Relaxed crystal structures

Mg2IrSn (P63/mmc), relaxed in r2SCAN:
{"group": "P6_3/mmc", "cell": {"a": 4.533, "c": 8.618}, "sites": [["Mg", "4f", "1/3", "2/3", 0.576], ["Ir", "2c", "1/3", "2/3", 0.25], ["Sn", "2b", 0, 0, 0.25]]}

LiAg2Sn (Fm-3m), relaxed in r2SCAN:
{"group": "Fm-3m", "cell": {"a": 6.619}, "sites": [["Ag", "8c", 0.25, 0.25, 0.25], ["Li", "4b", 0.5, 0.5, 0.5], ["Sn", "4a", 0, 0, 0]]}

LiAu2Sn (Fm-3m), relaxed in r2SCAN:
{"group": "Fm-3m", "cell": {"a": 6.615}, "sites": [["Au", "8c", 0.25, 0.25, 0.25], ["Li", "4b", 0.5, 0.5, 0.5], ["Sn", "4a", 0, 0, 0]]}

LiCu2Sn (Fm-3m), relaxed in r2SCAN:
{"group": "Fm-3m", "cell": {"a": 6.153}, "sites": [["Cu", "8c", 0.25, 0.25, 0.25], ["Li", "4b", 0.5, 0.5, 0.5], ["Sn", "4a", 0, 0, 0]]}

Pd2InSn (Fm-3m), relaxed in r2SCAN:
{"group": "Fm-3m", "cell": {"a": 6.588}, "sites": [["Pd", "8c", 0.25, 0.25, 0.25], ["In", "4b", 0.5, 0.5, 0.5], ["Sn", "4a", 0, 0, 0]]}

CdIn2Sn (P4/mmm), relaxed in r2SCAN:
{"group": "P4/mmm", "cell": {"a": 4.675, "c": 4.686}, "sites": [["Cd", "1a", 0, 0, 0], ["In", "2e", 0, 0.5, 0.5], ["Sn", "1c", 0.5, 0.5, 0]]}
